Relaxed point defects in UNbC2 (R-3m)

Each is one defect in a periodic cell, named by the atoms that it adds and removes. Nearby atoms may have rearranged, and its site needn't be the most stable one. Unless it was free, the lattice is the bulk crystal's, which may come from another functional.

One C vacancy (C31Nb16U16), relaxed in PBEsol:
63
Lattice="6.4384 -3.7172 -5.5857 0 7.4344 -5.5857 6.4384 3.7172 5.5857" pbc="T T T"
U 6.438 3.717 -11.144
C 6.438 1.876 -9.653
C 4.844 4.638 -9.653
C 8.033 4.638 -9.653
Nb 6.438 0.037 -8.39
Nb 3.251 5.557 -8.39
Nb 9.626 5.557 -8.39
U 3.249 1.876 -5.594
U 9.628 1.876 -5.594
U 6.438 7.4 -5.594
U 6.438 1.924 -5.545
U 4.886 4.614 -5.545
U 7.991 4.614 -5.545
C 3.221 0.006 -4.072
C 6.438 0.044 -4.073
C 9.656 0.006 -4.072
C 1.615 2.786 -4.072
C 11.261 2.786 -4.072
C 3.257 5.554 -4.073
C 9.619 5.554 -4.073
C 4.833 8.36 -4.072
C 8.044 8.36 -4.072
C 4.841 2.795 -4.031
C 8.036 2.795 -4.031
C 6.438 5.561 -4.031
Nb 6.438 -1.754 -2.856
Nb 1.7 6.453 -2.856
Nb 11.177 6.453 -2.856
Nb 4.825 0.933 -2.793
Nb 8.052 0.933 -2.793
Nb 3.22 3.712 -2.793
Nb 6.438 3.717 -2.754
Nb 9.657 3.712 -2.793
Nb 4.834 6.507 -2.793
Nb 8.043 6.507 -2.793
C 4.837 -0.937 -1.541
C 8.04 -0.937 -1.541
C 3.214 1.855 -1.523
C 6.438 1.851 -1.498
C 9.663 1.855 -1.523
C 1.607 4.658 -1.541
C 4.822 4.65 -1.498
C 8.055 4.65 -1.498
C 11.27 4.658 -1.541
C 3.208 7.431 -1.541
C 6.438 7.441 -1.523
C 9.669 7.431 -1.541
U 3.24 -0.014 -0.029
U 9.637 -0.014 -0.029
U 1.608 2.813 -0.029
U 4.821 2.783 0.009
U 8.056 2.783 0.009
U 11.269 2.813 -0.029
U 6.438 5.585 0.009
U 4.806 8.353 -0.029
U 8.071 8.353 -0.029
C 6.438 3.717 1.521
Nb 6.438 1.861 2.79
Nb 4.831 4.645 2.79
Nb 8.046 4.645 2.79
C 4.818 2.782 4.06
C 8.058 2.782 4.06
C 6.438 5.588 4.06
